Relaxed crystal structures

Mn2O3 (Immm), relaxed in r2SCAN:
{"group": "Immm", "cell": {"a": 2.955, "b": 9.215, "c": 3.887}, "sites": [["Mn", "4h", 0, 0.3468, 0.5], ["O", "2a", 0, 0, 0], ["O", "4g", 0, 0.3042, 0]]}

Mn2O3 (Pmma), relaxed in r2SCAN:
{"group": "Pmma", "cell": {"a": 7.058, "b": 2.894, "c": 4.914}, "sites": [["Mn", "2a", 0, 0, 0], ["Mn", "2f", 0.25, 0.5, 0.4546], ["O", "2e", 0.25, 0, 0.1615], ["O", "4j", 0.0545, 0.5, 0.7603]]}
